Relaxed surfaces of Rb2LaNb2O7Cl (P4/mmm)

Miller indices refer to the conventional cell with roughly a = 3.9 Å, c = 15.2 Å. A slab's termination, or an adsorbate's site, needn't be the most stable one. Unless it was free, the lattice is the bulk crystal's, which may come from another functional.

A (001) slab (2 Cl, 2 La, 4 Nb, 14 O and 4 Rb atoms), relaxed in r2SCAN with the first 12 atoms held:
26
Lattice="5.4957 0 0 0 5.4957 0 0 0 30.9771" pbc="T T F"
La 0 0 13.482
O 2.748 0 13.482
O 0 2.748 13.482
La 2.748 2.748 13.482
O 1.374 1.374 15.34
O 4.122 1.374 15.34
O 1.374 4.122 15.34
O 4.122 4.122 15.34
Nb 2.748 0 15.77
Nb 0 2.748 15.77
O 2.748 0 17.543
O 0 2.748 17.543
Rb 0 0 8.586
O 2.748 0 9.424
O 0 2.748 9.424
Nb 2.748 0 11.194
Nb 0 2.748 11.194
O 1.365 1.365 11.62
O 4.131 1.365 11.62
O 1.365 4.131 11.62
O 4.131 4.131 11.62
Rb 2.748 2.748 18.82
Rb 0 0 19.244
Cl 2.748 0 21.036
Cl 0 2.748 21.036
Rb 2.748 2.748 22.514

A (001) slab (2 Cl, 2 La, 4 Nb, 14 O and 4 Rb atoms), relaxed in r2SCAN with the first 16 atoms held:
26
Lattice="5.4957 0 0 0 5.4957 0 0 0 30.9771" pbc="T T F"
Nb 2.748 0 13.201
Nb 0 2.748 13.201
O 1.374 1.374 13.63
O 4.122 1.374 13.63
O 1.374 4.122 13.63
O 4.122 4.122 13.63
La 0 0 15.489
O 2.748 0 15.489
O 0 2.748 15.489
La 2.748 2.748 15.489
O 1.374 1.374 17.347
O 4.122 1.374 17.347
O 1.374 4.122 17.347
O 4.122 4.122 17.347
Nb 2.748 0 17.776
Nb 0 2.748 17.776
Cl 2.748 0 8.279
Rb 0 0 9.937
Rb 2.748 2.748 9.937
O 2.748 0 11.442
O 0 2.748 11.413
O 0 2.748 19.535
O 2.748 0 19.565
Rb 0 0 21.04
Rb 2.748 2.748 21.04
Cl 0 2.748 22.698

A (001) slab (1 Cl, 1 La, 2 Nb, 7 O and 2 Rb atoms), relaxed in r2SCAN with the first 7 atoms held:
13
Lattice="3.886 0 0 0 3.886 0 0 0 28.9704" pbc="T T F"
Nb 1.943 1.943 13.201
O 1.943 0 13.63
O 0 1.943 13.63
La 0 0 15.489
O 1.943 1.943 15.489
O 1.943 0 17.347
O 0 1.943 17.347
Cl 1.943 1.943 7.92
Rb 0 0 9.458
O 1.943 1.943 11.466
Nb 1.943 1.943 17.65
O 1.943 1.943 19.499
Rb 0 0 20.13
